Relaxed structures from a DFT study of Cr on Al's site at the top of the slip by 1/6[11-2] on (111) in Al (Fm-3m)

They can include metastable forms and reference structures, such as a clean host or a free molecule. Learned potentials proposed many of the starting structures, and made any amorphous part.

A guest at one site (Al119Cr, net moment 3 μB), relaxed in r2SCAN with the slip held:
120
Lattice="8.4746 -4.8928 0 0 9.7857 0 -0.5367 1.3211 23.1766" pbc="T T T"
Al 5.63 -1.621 1.106
Al 1.434 0.828 1.139
Al 4.216 0.828 1.139
Al 7.044 0.828 1.106
Al 2.825 3.237 1.139
Al -0.024 3.276 1.098
Al 5.674 3.276 1.098
Al 1.411 5.685 1.105
Al 4.239 5.685 1.105
Al 7.081 5.721 1.106
Al 2.825 8.127 1.098
Al 0.02 8.165 1.107
Al 4.217 -0.78 3.405
Al 7.062 -0.816 3.405
Al 0.041 1.631 3.406
Cr 2.825 1.631 3.407
Al 5.61 1.631 3.405
Al 1.433 4.042 3.405
Al 4.218 4.042 3.405
Al 7.062 4.078 3.405
Al 0 6.524 3.405
Al 2.824 6.523 3.405
Al 5.65 6.524 3.405
Al 1.432 9.006 3.406
Al 7.081 -2.46 5.707
Al 2.824 0.024 5.675
Al 5.674 -0.015 5.715
Al 1.433 2.434 5.675
Al 4.217 2.434 5.676
Al 7.044 2.434 5.707
Al 0.021 4.883 5.706
Al 2.824 4.921 5.715
Al 5.63 4.884 5.706
Al 1.411 7.363 5.707
Al 4.239 7.363 5.706
Al -0.024 9.772 5.716
Al 5.656 -1.633 8.02
Al 1.411 0.814 7.996
Al 4.238 0.814 7.997
Al 7.067 0.812 8.02
Al 0.008 3.258 8.016
Al 2.825 3.263 7.998
Al 5.642 3.257 8.017
Al 1.414 5.716 8.02
Al 4.236 5.715 8.02
Al 7.057 5.704 8.02
Al -0.007 8.153 8.02
Al 2.826 8.163 8.017
Al 4.238 -0.814 10.334
Al 7.064 -0.816 10.335
Al 0.002 1.63 10.333
Al 2.825 1.631 10.322
Al 5.647 1.629 10.335
Al 1.415 4.078 10.334
Al 4.234 4.077 10.335
Al 7.06 4.076 10.335
Al -0.001 6.525 10.34
Al 2.825 6.525 10.335
Al 5.651 6.522 10.34
Al 1.413 8.972 10.334
Al 5.112 -1.939 12.722
Al 7.937 -1.942 12.724
Al 0.875 0.505 12.725
Al 3.699 0.507 12.722
Al 6.527 0.507 12.724
Al 2.289 2.95 12.722
Al 5.113 2.952 12.724
Al 7.938 2.953 12.724
Al 0.877 5.397 12.724
Al 3.702 5.399 12.724
Al 6.525 5.398 12.725
Al 2.287 7.844 12.723
Al 7.937 -3.572 15.044
Al 3.7 -1.125 15.041
Al 6.525 -1.126 15.042
Al 2.289 1.322 15.044
Al 5.114 1.321 15.043
Al 7.938 1.321 15.043
Al 0.876 3.767 15.041
Al 3.701 3.768 15.041
Al 6.526 3.768 15.043
Al 2.288 6.214 15.044
Al 5.113 6.213 15.043
Al 0.875 8.66 15.043
Al 6.525 -2.756 17.353
Al 2.288 -0.311 17.351
Al 5.113 -0.31 17.352
Al 7.937 -0.31 17.351
Al 0.876 2.137 17.353
Al 3.699 2.137 17.354
Al 6.526 2.137 17.353
Al 2.288 4.581 17.353
Al 5.114 4.584 17.351
Al 7.938 4.584 17.353
Al 0.876 7.029 17.353
Al 3.701 7.029 17.353
Al 5.113 -1.941 19.66
Al 7.94 -1.94 19.665
Al 0.878 0.506 19.665
Al 3.698 0.506 19.665
Al 6.523 0.507 19.664
Al 2.288 2.952 19.676
Al 5.111 2.954 19.667
Al 7.938 2.953 19.66
Al 0.875 5.396 19.665
Al 3.701 5.396 19.665
Al 6.527 5.399 19.664
Al 2.288 7.843 19.664
Al 7.945 -3.567 21.972
Al 3.7 -1.133 21.969
Al 6.52 -1.122 21.97
Al 2.288 1.321 21.991
Al 5.106 1.326 21.972
Al 7.932 1.324 21.969
Al 0.875 3.768 21.992
Al 3.701 3.768 21.992
Al 6.53 3.771 21.97
Al 2.288 6.206 21.972
Al 5.119 6.216 21.969
Al 0.877 8.653 21.969

A guest at one site (Al119Cr, net moment 3.1 μB), relaxed in r2SCAN with the slip held:
120
Lattice="8.4746 -4.8928 0 0 9.7857 0 -0.5367 1.3211 23.1766" pbc="T T T"
Al 5.65 -1.631 1.101
Al 1.413 0.816 1.102
Al 4.236 0.816 1.102
Al 7.063 0.816 1.101
Al -0.001 3.262 1.099
Al 2.825 3.26 1.102
Al 5.651 3.262 1.099
Al 1.413 5.709 1.102
Al 4.237 5.708 1.102
Al 7.062 5.708 1.103
Al 0 8.155 1.102
Al 2.824 8.154 1.1
Al 4.235 -0.815 3.411
Al 7.06 -0.815 3.411
Al 0.002 1.632 3.412
Al 2.825 1.631 3.422
Al 5.649 1.633 3.413
Al 1.412 4.075 3.411
Al 4.238 4.076 3.412
Al 7.064 4.078 3.411
Al 0 6.524 3.406
Al 2.825 6.522 3.411
Al 5.649 6.523 3.406
Al 1.415 8.97 3.411
Al 7.058 -2.445 5.718
Al 2.825 0.001 5.74
Al 5.644 0.004 5.723
Al 1.413 2.447 5.741
Al 4.239 2.447 5.742
Al 7.066 2.45 5.722
Al -0.006 4.896 5.719
Al 2.825 4.885 5.722
Al 5.655 4.894 5.721
Al 1.412 7.334 5.718
Al 4.237 7.332 5.719
Al 0.006 9.789 5.722
Al 5.633 -1.623 8.032
Al 7.044 0.831 8.034
Al -0.025 3.277 8.018
Al 5.672 3.275 8.03
Al 1.411 5.689 8.031
Al 4.241 5.684 8.035
Al 7.08 5.719 8.032
Al 2.825 8.125 8.018
Al 0.018 8.165 8.033
Al 1.43 0.826 8.062
Al 4.217 0.828 8.064
Al 2.825 3.238 8.064
Al 4.217 -0.794 10.327
Al 7.064 -0.814 10.338
Al 0.037 1.644 10.34
Cr 2.822 1.629 10.341
Al 1.421 4.049 10.327
Al 7.062 4.078 10.343
Al -0.004 6.533 10.34
Al 2.826 6.525 10.339
Al 5.656 6.516 10.341
Al 1.442 8.995 10.34
Al 5.61 1.632 10.35
Al 4.218 4.042 10.351
Al 5.104 -1.938 12.706
Al 7.917 -1.942 12.728
Al 0.892 0.514 12.707
Al 3.699 0.51 12.681
Al 6.529 0.508 12.723
Al 2.291 2.948 12.68
Al 5.117 2.954 12.726
Al 7.942 2.96 12.719
Al 0.874 5.39 12.705
Al 3.705 5.401 12.723
Al 6.535 5.398 12.719
Al 2.277 7.828 12.728
Al 7.938 -3.572 15.037
Al 3.699 -1.122 15.027
Al 6.525 -1.125 15.035
Al 2.288 1.321 15.02
Al 5.109 1.319 15.024
Al 7.939 1.323 15.033
Al 0.878 3.765 15.026
Al 3.697 3.764 15.025
Al 6.531 3.77 15.038
Al 2.288 6.214 15.036
Al 5.114 6.214 15.033
Al 0.875 8.661 15.038
Al 6.525 -2.755 17.345
Al 2.288 -0.31 17.341
Al 5.112 -0.309 17.346
Al 7.939 -0.308 17.342
Al 0.876 2.137 17.341
Al 3.7 2.136 17.337
Al 6.526 2.136 17.344
Al 2.289 4.582 17.346
Al 5.113 4.584 17.345
Al 7.937 4.582 17.349
Al 0.877 7.029 17.345
Al 3.702 7.029 17.342
Al 5.112 -1.94 19.656
Al 7.937 -1.942 19.656
Al 0.875 0.506 19.658
Al 3.7 0.507 19.657
Al 6.527 0.506 19.657
Al 2.289 2.951 19.656
Al 5.112 2.951 19.656
Al 7.938 2.951 19.656
Al 0.877 5.398 19.658
Al 3.701 5.399 19.657
Al 6.524 5.399 19.657
Al 2.288 7.845 19.655
Al 7.937 -3.572 21.967
Al 3.701 -1.126 21.965
Al 6.525 -1.126 21.966
Al 2.289 1.322 21.967
Al 5.114 1.322 21.966
Al 7.938 1.321 21.967
Al 0.876 3.767 21.965
Al 3.701 3.768 21.964
Al 6.526 3.767 21.965
Al 2.288 6.214 21.967
Al 5.112 6.213 21.967
Al 0.875 8.66 21.966

A guest at one site (Al119Cr, net moment 3 μB), relaxed in r2SCAN with the slip held:
120
Lattice="8.4746 -4.8928 0 0 9.7857 0 -0.5367 1.3211 23.1766" pbc="T T T"
Al 5.648 -1.63 1.104
Al 1.412 0.815 1.116
Al 4.236 0.817 1.106
Al 7.062 0.816 1.099
Al 0 3.26 1.105
Al 2.825 3.26 1.105
Al 5.652 3.263 1.104
Al 1.412 5.707 1.104
Al 4.237 5.708 1.099
Al 7.064 5.709 1.105
Al 0.002 8.155 1.104
Al 2.823 8.155 1.105
Al 4.231 -0.812 3.413
Al 7.057 -0.814 3.41
Al 0 1.631 3.432
Al 2.826 1.632 3.431
Al 5.654 1.635 3.41
Al 1.412 4.07 3.412
Al 4.243 4.079 3.409
Al 7.069 4.082 3.413
Al 0.001 6.518 3.409
Al 2.824 6.517 3.41
Al 5.646 6.527 3.41
Al 1.412 8.971 3.431
Al 7.039 -2.434 5.716
Al 5.631 0.012 5.724
Al 4.261 2.46 5.715
Al 7.081 2.457 5.726
Al -0.002 4.871 5.724
Al 2.825 4.87 5.723
Al 5.668 4.904 5.725
Al 1.411 7.313 5.716
Al 4.218 7.348 5.724
Al 2.804 0.013 5.755
Al 1.413 2.422 5.755
Al 0.023 9.799 5.76
Al 5.649 -1.633 8.02
Cr 1.42 0.819 8.038
Al 4.202 0.817 8.021
Al 7.06 0.818 8.024
Al 0.018 3.227 8.023
Al 2.808 3.229 8.021
Al 5.651 3.262 8.024
Al 1.41 5.708 8.02
Al 4.238 5.706 8.024
Al 7.099 5.705 8.028
Al 0.016 8.188 8.028
Al 2.803 8.188 8.022
Al 4.266 -0.833 10.337
Al 7.081 -0.82 10.324
Al 0.017 1.62 10.307
Al 2.811 1.622 10.301
Al 5.629 1.619 10.332
Al 1.412 4.111 10.337
Al 4.217 4.066 10.331
Al -0.002 6.549 10.332
Al 2.831 6.544 10.324
Al 5.669 6.509 10.332
Al 1.412 8.99 10.307
Al 7.03 4.058 10.351
Al 5.119 -1.946 12.719
Al 7.942 -1.946 12.709
Al 0.869 0.502 12.705
Al 3.699 0.508 12.698
Al 6.524 0.503 12.714
Al 2.29 2.949 12.698
Al 7.936 2.949 12.731
Al 5.121 2.956 12.721
Al 0.876 5.407 12.719
Al 3.698 5.399 12.714
Al 6.522 5.399 12.73
Al 2.286 7.851 12.71
Al 7.938 -3.572 15.035
Al 3.7 -1.124 15.034
Al 6.527 -1.123 15.034
Al 2.288 1.321 15.025
Al 5.113 1.321 15.036
Al 7.938 1.319 15.04
Al 0.878 3.767 15.034
Al 3.7 3.768 15.036
Al 6.524 3.766 15.044
Al 2.29 6.214 15.034
Al 5.111 6.215 15.04
Al 0.876 8.66 15.035
Al 6.525 -2.757 17.347
Al 2.288 -0.308 17.345
Al 5.114 -0.309 17.346
Al 7.94 -0.311 17.348
Al 0.877 2.135 17.345
Al 3.699 2.136 17.345
Al 6.525 2.136 17.347
Al 2.289 4.583 17.346
Al 5.111 4.583 17.348
Al 7.938 4.583 17.349
Al 0.875 7.029 17.346
Al 3.7 7.032 17.346
Al 5.113 -1.942 19.659
Al 7.938 -1.941 19.658
Al 0.876 0.507 19.66
Al 3.701 0.507 19.659
Al 6.525 0.506 19.66
Al 2.289 2.952 19.657
Al 5.113 2.952 19.658
Al 7.937 2.952 19.659
Al 0.876 5.398 19.66
Al 3.7 5.398 19.66
Al 6.525 5.398 19.661
Al 2.289 7.845 19.658
Al 7.939 -3.572 21.969
Al 3.701 -1.125 21.968
Al 6.525 -1.125 21.967
Al 2.287 1.322 21.969
Al 5.114 1.321 21.969
Al 7.939 1.321 21.969
Al 0.876 3.765 21.969
Al 3.701 3.768 21.967
Al 6.525 3.768 21.969
Al 2.288 6.214 21.969
Al 5.113 6.214 21.97
Al 0.875 8.66 21.967

A guest at one site (Al119Cr, net moment 3 μB), relaxed in r2SCAN with the slip held:
120
Lattice="8.4746 -4.8928 0 0 9.7857 0 -0.5367 1.3211 23.1766" pbc="T T T"
Al 5.645 -1.627 1.102
Al 1.412 0.815 1.123
Al 4.23 0.82 1.106
Al 7.056 0.818 1.101
Al -0.001 3.263 1.124
Al 2.826 3.263 1.125
Al 5.655 3.266 1.102
Al 1.412 5.7 1.105
Al 4.244 5.71 1.101
Al 7.07 5.713 1.105
Al 0.001 8.148 1.102
Al 2.823 8.147 1.102
Al 4.217 -0.806 3.414
Al 7.038 -0.801 3.405
Al 0.021 1.643 3.443
Al 2.804 1.644 3.444
Al 5.631 1.644 3.413
Al 1.413 4.053 3.444
Al 4.262 4.092 3.405
Al 7.082 4.087 3.414
Al -0.002 6.501 3.414
Al 2.826 6.5 3.413
Al 5.668 6.537 3.414
Al 1.412 8.942 3.405
Al 7.103 -2.447 5.717
Al 2.804 0.036 5.715
Al 5.65 -0.001 5.716
Cr 1.413 2.446 5.704
Al 4.198 2.447 5.714
Al 7.062 2.446 5.716
Al 0.021 4.857 5.715
Al 2.806 4.858 5.714
Al 5.649 4.892 5.716
Al 1.412 7.34 5.716
Al 4.237 7.339 5.717
Al 0.019 9.822 5.716
Al 5.669 -1.647 8.016
Al 1.411 0.843 7.98
Al 4.261 0.801 8.024
Al 7.083 0.806 8.015
Al 0.023 3.247 7.98
Al 2.803 3.249 7.98
Al 5.631 3.249 8.017
Al 1.413 5.736 8.024
Al 4.217 5.699 8.016
Al 7.039 5.694 8.024
Al -0.004 8.181 8.016
Al 2.827 8.179 8.016
Al 4.242 -0.819 10.336
Al 7.071 -0.82 10.331
Al -0.001 1.631 10.309
Al 2.826 1.63 10.311
Al 5.654 1.629 10.338
Al 1.414 4.078 10.312
Al 4.226 4.071 10.338
Al 7.057 4.075 10.339
Al -0.001 6.53 10.336
Al 2.826 6.529 10.338
Al 5.644 6.521 10.338
Al 1.413 8.98 10.331
Al 5.114 -1.94 12.725
Al 7.938 -1.945 12.714
Al 0.872 0.507 12.715
Al 3.699 0.508 12.721
Al 6.527 0.506 12.721
Al 2.288 2.951 12.708
Al 5.115 2.952 12.727
Al 7.94 2.952 12.726
Al 0.877 5.397 12.721
Al 3.701 5.4 12.727
Al 6.522 5.396 12.725
Al 2.289 7.846 12.721
Al 7.938 -3.572 15.04
Al 3.7 -1.124 15.04
Al 6.526 -1.126 15.04
Al 2.287 1.323 15.038
Al 5.114 1.321 15.041
Al 7.94 1.32 15.041
Al 0.877 3.766 15.037
Al 3.699 3.766 15.04
Al 6.526 3.767 15.041
Al 2.289 6.215 15.041
Al 5.112 6.214 15.043
Al 0.875 8.661 15.039
Al 2.288 -0.31 17.349
Al 7.939 -0.31 17.348
Al 2.288 4.583 17.348
Al 5.113 4.583 17.35
Al 7.937 4.583 17.35
Al 6.525 -2.756 17.351
Al 5.113 -0.311 17.35
Al 0.876 2.137 17.351
Al 3.701 2.137 17.35
Al 6.525 2.136 17.351
Al 0.875 7.03 17.352
Al 3.7 7.029 17.351
Al 5.113 -1.941 19.662
Al 7.939 -1.941 19.663
Al 0.875 0.505 19.661
Al 3.701 0.505 19.661
Al 6.525 0.505 19.66
Al 2.287 2.953 19.663
Al 5.114 2.952 19.662
Al 7.939 2.952 19.663
Al 0.876 5.396 19.663
Al 3.701 5.399 19.66
Al 6.525 5.399 19.662
Al 2.288 7.845 19.662
Al 7.94 -3.571 21.972
Al 3.7 -1.125 21.966
Al 6.528 -1.125 21.972
Al 2.286 1.322 21.972
Al 5.111 1.322 21.971
Al 7.937 1.319 21.972
Al 0.876 3.767 21.982
Al 3.699 3.769 21.973
Al 6.526 3.768 21.967
Al 2.289 6.212 21.972
Al 5.115 6.215 21.971
Al 0.876 8.658 21.971

A guest at one site (Al119Cr, net moment 3 μB), relaxed in r2SCAN with the slip held:
120
Lattice="8.4746 -4.8928 0 0 9.7857 0 -0.5367 1.3211 23.1766" pbc="T T T"
Al 5.65 -1.631 1.099
Cr 1.411 0.814 1.099
Al 4.197 0.816 1.098
Al 7.062 0.816 1.098
Al 0.021 3.227 1.099
Al 2.806 3.227 1.098
Al 5.65 3.262 1.099
Al 1.413 5.708 1.099
Al 4.237 5.708 1.098
Al 7.102 5.709 1.099
Al 0.02 8.189 1.099
Al 2.805 8.19 1.099
Al 4.261 -0.83 3.406
Al 7.082 -0.826 3.398
Al 0.021 1.619 3.366
Al 2.804 1.618 3.365
Al 5.631 1.618 3.398
Al 1.413 4.105 3.406
Al 4.217 4.068 3.397
Al 7.038 4.063 3.406
Al -0.001 6.547 3.399
Al 2.826 6.547 3.398
Al 5.668 6.511 3.398
Al 1.413 8.994 3.366
Al 7.07 -2.45 5.708
Al 2.826 -0.002 5.69
Al 5.655 -0.004 5.712
Al 1.413 2.447 5.69
Al 4.23 2.442 5.709
Al 7.056 2.445 5.712
Al 0.001 4.9 5.712
Al 2.824 4.899 5.712
Al 5.645 4.889 5.711
Al 1.413 7.347 5.709
Al 4.243 7.337 5.712
Al -0.001 9.785 5.69
Al 5.652 -1.632 8.018
Al 1.412 0.815 8.006
Al 4.235 0.815 8.017
Al 7.062 0.816 8.023
Al 0.002 3.261 8.017
Al 2.823 3.261 8.017
Al 5.647 3.261 8.018
Al 1.412 5.71 8.018
Al 4.237 5.708 8.022
Al 7.065 5.707 8.016
Al 0 8.156 8.018
Al 2.825 8.157 8.017
Al 4.237 -0.815 10.337
Al 7.062 -0.816 10.338
Al 0.002 1.631 10.336
Al 2.824 1.631 10.336
Al 5.65 1.631 10.336
Al 1.412 4.077 10.337
Al 4.237 4.077 10.337
Al 7.062 4.077 10.34
Al 0 6.524 10.337
Al 2.824 6.524 10.336
Al 5.65 6.524 10.337
Al 1.413 8.972 10.337
Al 5.113 -1.942 12.725
Al 7.939 -1.941 12.725
Al 0.876 0.506 12.727
Al 3.702 0.506 12.725
Al 6.526 0.505 12.726
Al 2.288 2.952 12.724
Al 5.114 2.952 12.725
Al 7.937 2.952 12.726
Al 0.875 5.398 12.726
Al 3.7 5.398 12.725
Al 6.524 5.399 12.727
Al 2.288 7.845 12.724
Al 7.939 -3.572 15.047
Al 3.7 -1.125 15.044
Al 6.525 -1.126 15.044
Al 2.287 1.321 15.046
Al 5.114 1.322 15.045
Al 7.938 1.321 15.045
Al 0.876 3.766 15.046
Al 3.701 3.768 15.043
Al 6.526 3.768 15.045
Al 2.288 6.214 15.045
Al 5.112 6.214 15.045
Al 0.875 8.66 15.044
Al 6.528 -2.756 17.356
Al 2.286 -0.309 17.355
Al 5.111 -0.308 17.355
Al 7.938 -0.312 17.355
Al 0.876 2.136 17.366
Al 3.699 2.138 17.357
Al 6.526 2.137 17.351
Al 2.288 4.581 17.355
Al 5.115 4.584 17.355
Al 7.94 4.583 17.356
Al 0.876 7.027 17.355
Al 3.7 7.029 17.35
Al 5.108 -1.936 19.663
Al 7.938 -1.939 19.685
Al 0.876 0.506 19.685
Al 3.693 0.51 19.666
Al 6.519 0.508 19.662
Al 7.939 2.945 19.662
Al 2.288 2.953 19.685
Al 5.118 2.956 19.663
Al 0.876 5.39 19.665
Al 3.707 5.4 19.662
Al 6.532 5.403 19.665
Al 2.287 7.837 19.662
Al 7.958 -3.559 22.006
Al 3.681 -1.115 21.974
Al 6.502 -1.111 21.965
Al 2.267 1.333 22.006
Al 5.095 1.334 21.974
Al 7.937 1.298 21.974
Al 0.876 3.743 22.006
Al 3.725 3.782 21.966
Al 6.545 3.777 21.975
Al 2.289 6.191 21.974
Al 5.132 6.226 21.974
Al 0.876 8.632 21.966
